Relaxed structures: I222 Ag2BaSnSe4(010) on Fd-3m Ge(111)

1 cell of Ag2BaSnSe4(010) on 4 of Ge(111), with [100] along [1-21]; the film is strained by −2.9% and −4.2% in the plane and +4.5% along its normal. The learned potential PET-MAD placed the film on the substrate, for up to three pairs of terminations. DFT then relaxed up to 6 Å on each side of the interface, with the rest of the substrate held and the rest of the film rigid, and the same atoms of each slab alone.

The interface (12 Ag, 6 Ba, 56 Ge, 4 H, 24 Se and 6 Sn atoms), relaxed in r2SCAN+rVV10:
108
Lattice="0 6.9296 0 -8.0016 0 0 0 0 60.48" pbc="T T F"
H -5.991 1.156 7.043
H -1.99 1.156 7.043
H -7.991 4.621 7.043
H -3.99 4.621 7.043
Ge -5.992 1.157 8.585
Ge -1.992 1.157 8.585
Ge -7.993 4.622 8.585
Ge -3.992 4.622 8.585
Ge -7.994 2.312 9.364
Ge -3.993 2.312 9.364
Ge -5.993 5.776 9.364
Ge -1.992 5.776 9.364
Ge -7.994 2.311 11.809
Ge -3.993 2.311 11.809
Ge -5.994 5.775 11.809
Ge -1.993 5.775 11.809
Ge -7.995 0.001 12.631
Ge -3.994 0.001 12.631
Ge -5.994 3.465 12.631
Ge -1.994 3.465 12.631
Ge -4.001 0 15.08
Ge 0 0 15.08
Ge -6.001 3.465 15.08
Ge -2 3.465 15.08
Ge -6.001 1.155 15.897
Ge -2 1.155 15.897
Ge -4.001 4.62 15.897
Ge 0 4.62 15.897
Ge -6.001 1.155 18.347
Ge -2 1.155 18.347
Ge -4.001 4.62 18.347
Ge 0 4.62 18.347
Ge -4.001 2.31 19.163
Ge 0 2.31 19.163
Ge -6.001 5.775 19.163
Ge -2 5.775 19.163
Ge -4.001 2.31 21.613
Ge 0 2.31 21.613
Ge -6.001 5.775 21.613
Ge -2 5.775 21.613
Ge -4.001 0 22.43
Ge 0 0 22.43
Ge -6.001 3.465 22.43
Ge -2 3.465 22.43
Ge -7.969 0.016 24.897
Ge -3.99 0.001 24.871
Ge -6.02 3.451 24.887
Ge -2.022 3.48 24.873
Ge -1.991 1.164 25.669
Ge -4.033 4.62 25.685
Ge -0.02 4.622 25.69
Ge -5.952 1.142 25.763
Ge -2.094 1.222 28.113
Ge -4.115 4.563 28.127
Ge -7.962 4.656 28.147
Ge -5.882 1.1 28.252
Ge -2.08 5.787 28.748
Ge -7.971 2.255 28.767
Ge -3.959 2.372 29.234
Ge -6.007 5.722 29.194
Se -7.771 2.405 31.213
Se -2.591 5.843 31.161
Ag -2.94 3.188 31.422
Ag -6.863 4.986 31.444
Sn -1.099 0.559 32.512
Ba -5.102 0.732 32.46
Se -2.527 2.166 33.84
Se -7.581 5.929 33.776
Se -6.556 2.681 34.719
Se -3.664 5.501 34.688
Ag -6.56 0.61 36.175
Ag -3.612 0.633 36.168
Sn -5.094 4.093 36.23
Ba -1.103 4.097 36.248
Se -3.677 2.64 37.743
Se -6.524 5.538 37.742
Se -7.678 2.05 38.592
Se -2.522 6.13 38.593
Ba -5.101 0.625 40.128
Sn -1.097 0.625 40.134
Ag -7.63 4.082 40.113
Ag -2.568 4.099 40.116
Se -2.523 2.073 41.649
Se -7.677 6.105 41.651
Se -6.522 2.666 42.501
Se -3.678 5.515 42.5
Ag -6.569 0.635 44.024
Ag -3.63 0.617 44.021
Sn -5.098 4.09 44.041
Ba -1.1 4.09 44.036
Se -3.677 2.64 45.559
Se -6.524 5.538 45.557
Se -7.678 2.05 46.408
Se -2.522 6.13 46.409
Ba -5.101 0.625 47.943
Sn -1.097 0.625 47.949
Ag -7.63 4.082 47.929
Ag -2.568 4.099 47.932
Se -2.541 2.075 49.441
Se -7.665 6.101 49.443
Se -6.473 2.587 50.442
Se -3.731 5.593 50.445
Ba -1.106 4.082 51.709
Ag -6.558 0.472 51.834
Ag -3.65 0.783 51.83
Sn -5.107 4.096 52.02
Se -3.54 2.715 53.441
Se -6.679 5.468 53.443

The strained slab of I222 Ag2BaSnSe4(010) alone (12 Ag, 6 Ba, 24 Se and 6 Sn atoms), relaxed in r2SCAN+rVV10:
48
Lattice="0 6.9296 0 -8.0016 0 0 0 0 35.84" pbc="T T F"
Se -7.52 1.988 6.531
Se -2.676 6.182 6.531
Sn -1.097 0.62 7.943
Ag -7.652 3.896 8.167
Ag -2.544 4.274 8.167
Ba -5.098 0.621 8.296
Se -2.451 2.139 9.52
Se -7.744 6.031 9.52
Se -6.519 2.643 10.574
Se -3.675 5.528 10.575
Ag -6.588 0.565 11.999
Ag -3.603 0.675 12.003
Sn -5.096 4.085 12.096
Ba -1.096 4.085 12.059
Se -3.673 2.636 13.593
Se -6.52 5.534 13.591
Se -7.675 2.046 14.442
Se -2.518 6.126 14.443
Ba -5.098 0.621 15.977
Sn -1.094 0.621 15.983
Ag -7.627 4.078 15.963
Ag -2.564 4.095 15.966
Se -2.52 2.069 17.498
Se -7.674 6.101 17.5
Se -3.674 5.511 18.349
Se -6.519 2.662 18.35
Ag -6.565 0.631 19.873
Ag -3.626 0.613 19.87
Sn -5.095 4.086 19.891
Ba -1.097 4.086 19.885
Se -3.673 2.636 21.408
Se -6.52 5.534 21.406
Se -7.675 2.046 22.257
Se -2.518 6.126 22.258
Ba -5.098 0.621 23.793
Sn -1.094 0.621 23.798
Ag -7.627 4.078 23.778
Ag -2.564 4.095 23.781
Se -2.537 2.071 25.29
Se -7.661 6.098 25.292
Se -6.47 2.583 26.292
Se -3.728 5.589 26.294
Ba -1.102 4.078 27.559
Ag -6.555 0.468 27.683
Ag -3.647 0.779 27.679
Sn -5.103 4.092 27.869
Se -3.537 2.711 29.291
Se -6.676 5.465 29.292
